Relaxed structures from a DFT study of the aqueous cleavage of the Si-O bond of Si(OH)2-O in the ring Si(OH)2O(Si(OH)2O)2 (a cluster model of strained SiO2) by H3PO4; 3 further explicit waters

They can include metastable forms and fragments. Learned potentials proposed many of the starting structures.

The reactants' complex (15 H, 16 O, 1 P and 3 Si atoms, singlet), relaxed in B3LYP-D4 in a continuum of water:
35
pbc="F F F"
O 2.484 -0.915 -0.928
Si 1.244 -1.388 -1.855
O 1.858 -2.125 -3.166
O 0.282 -0.119 -2.258
Si -1.25 0.316 -1.86
O -2.25 0.336 -3.14
O -1.265 1.772 -1.144
O -1.804 -0.863 -0.863
Si -1.112 -2.182 -0.179
O -0.828 -1.927 1.401
O -2.049 -3.503 -0.253
O 0.292 -2.416 -0.997
O 1.561 0.788 2.686
P 0.399 1.615 2.088
O -0.884 0.716 2.23
O 0.233 2.867 3.041
O 0.602 2.126 0.701
O 2.056 -1.499 1.772
O 2.946 1.62 -0.589
O -2.946 1.761 1.144
H 2.698 0.07 -0.842
H 1.259 -2.526 -3.814
H -2.241 1.09 -3.748
H -0.544 1.961 -0.478
H -0.874 -1.004 1.74
H -2.216 -3.929 -1.108
H 1.77 -0.161 2.288
H -1.75 1.114 1.829
H 0.084 2.664 3.982
H 2.29 -1.372 0.822
H 1.175 -1.922 1.755
H 2.971 2.124 -1.417
H 2.11 1.895 -0.139
H -3.7 1.154 1.071
H -2.601 1.861 0.231

The products' complex (15 H, 16 O, 1 P and 3 Si atoms, singlet), relaxed in B3LYP-D4 in a continuum of water:
35
pbc="F F F"
O -0.613 1.188 2.045
Si -1.399 1.47 0.639
O -2.081 2.934 0.805
O -2.496 0.312 0.351
Si -2.827 -1.216 -0.143
O -4.357 -1.301 -0.696
O -2.61 -2.231 1.111
O -1.887 -1.602 -1.422
Si 0.44 0.836 -1.849
O -0.588 0.289 -2.977
O 1.387 2.028 -2.428
O -0.321 1.485 -0.58
O 2.965 -2.303 -0.975
P 1.561 -1.718 -0.494
O 0.437 -2.645 -0.833
O 1.753 -1.357 0.96
O 1.427 -0.371 -1.332
O -0.453 -1.417 2.553
O 2.945 2.617 -0.069
O 2.046 1.028 1.739
H -0.622 0.244 2.377
H -2.445 3.385 0.028
H -5.081 -0.993 -0.131
H -1.84 -2.04 1.705
H -1.206 -0.407 -2.651
H 1.932 1.887 -3.217
H 2.962 -2.665 -1.878
H -1.031 -2.088 -1.22
H 2.006 0.051 1.384
H 0.383 -1.532 2.033
H -0.278 -1.762 3.442
H 3.887 2.457 -0.236
H 2.51 2.528 -0.944
H 2.405 1.645 0.997
H 1.089 1.265 1.908

An intermediate (15 H, 16 O, 1 P and 3 Si atoms, singlet), relaxed in B3LYP-D4 in a continuum of water:
35
pbc="F F F"
O -1.444 0.825 3.288
Si -0.986 -0.633 2.706
O -1.205 -1.739 3.885
O -1.992 -1.109 1.48
Si -1.659 -0.992 -0.113
O -2.646 0.099 -0.845
O -1.69 -2.452 -0.841
O -0.187 -0.374 -0.3
Si 1.244 -0.269 0.562
O 1.748 1.236 1.118
O 2.185 -1.654 0.591
O 0.507 -0.603 2.102
O 0.938 -0.725 -3.122
P 1.573 0.52 -2.416
O 2.85 0.793 -3.334
O 2.103 0.122 -1.037
O 0.669 1.717 -2.451
O -0.515 2.694 1.411
O -1.292 2.4 -1.052
O 1.018 -2.919 -1.739
H -1.201 1.595 2.724
H -0.875 -1.552 4.776
H -3.61 -0.003 -0.861
H -2.387 -3.1 -0.655
H 2.296 1.715 0.478
H 2.046 -2.175 1.396
H 0.99 -1.604 -2.604
H 3.294 1.64 -3.158
H 0.399 2.308 1.391
H -0.418 3.613 1.708
H -0.994 2.572 -0.089
H -0.455 2.097 -1.611
H -1.913 1.619 -1.021
H 1.521 -2.668 -0.934
H 0.091 -2.995 -1.436

An intermediate (15 H, 16 O, 1 P and 3 Si atoms, singlet), relaxed in B3LYP-D4 in a continuum of water:
35
pbc="F F F"
O -2.3 2.507 -0.183
Si -1.698 1.016 -0.341
O -3.018 0.071 -0.482
O -0.737 0.865 -1.67
Si 0.811 0.404 -1.961
O 0.869 -0.698 -3.148
O 1.738 1.693 -2.362
O 1.403 -0.16 -0.55
Si 0.606 -0.357 0.895
O 1.563 1.13 1.636
O 1.24 -1.184 2.154
O -0.744 0.609 0.927
O -2.377 -2.832 -0.633
P -0.773 -2.883 -0.608
O -0.388 -4.248 0.067
O -0.338 -1.767 0.337
O -0.318 -2.801 -2.018
O 1.776 3.162 0.072
O -0.603 4.583 0.17
O 0.656 -3.899 2.443
H -1.688 3.273 -0.05
H -2.902 -0.891 -0.591
H 0.434 -1.551 -2.878
H 1.613 2.14 -3.213
H 2.447 0.924 1.98
H 1.007 -2.136 2.226
H -2.802 -3.078 0.208
H -0.002 -4.17 0.997
H 1.847 2.825 -0.844
H 1.651 1.952 1.029
H 0.949 3.697 0.093
H -0.69 5.265 -0.515
H -0.734 5.052 1.011
H 0.055 -4.082 3.184
H 1.45 -4.43 2.618

A reactant or product on its own (9 H, 13 O, 1 P and 3 Si atoms, singlet), relaxed in B3LYP-D4 in a continuum of water:
26
pbc="F F F"
O -2.284 -0.04 0.882
P -2.436 -0.411 -0.54
O -3.871 -0.99 -0.806
O -2.281 0.76 -1.569
O -1.434 -1.536 -0.99
Si 0.178 -1.925 -0.887
O 0.468 -3.118 -1.938
O 0.555 -2.495 0.573
O 0.991 -0.564 -1.239
Si 1.414 0.968 -0.913
O 0.147 1.843 -1.499
O 2.835 1.384 -1.569
O 1.58 1.173 0.681
Si 0.955 1.008 2.179
O -0.585 1.499 2.264
O 1.748 1.935 3.253
O 1.118 -0.609 2.471
H -4.061 -1.294 -1.712
H -1.393 1.229 -1.57
H 0.202 -3.029 -2.866
H 0.776 -1.86 1.298
H 0.141 2.809 -1.411
H 2.944 1.402 -2.532
H -1.254 0.976 1.751
H 2.707 1.839 3.356
H 0.84 -0.954 3.334
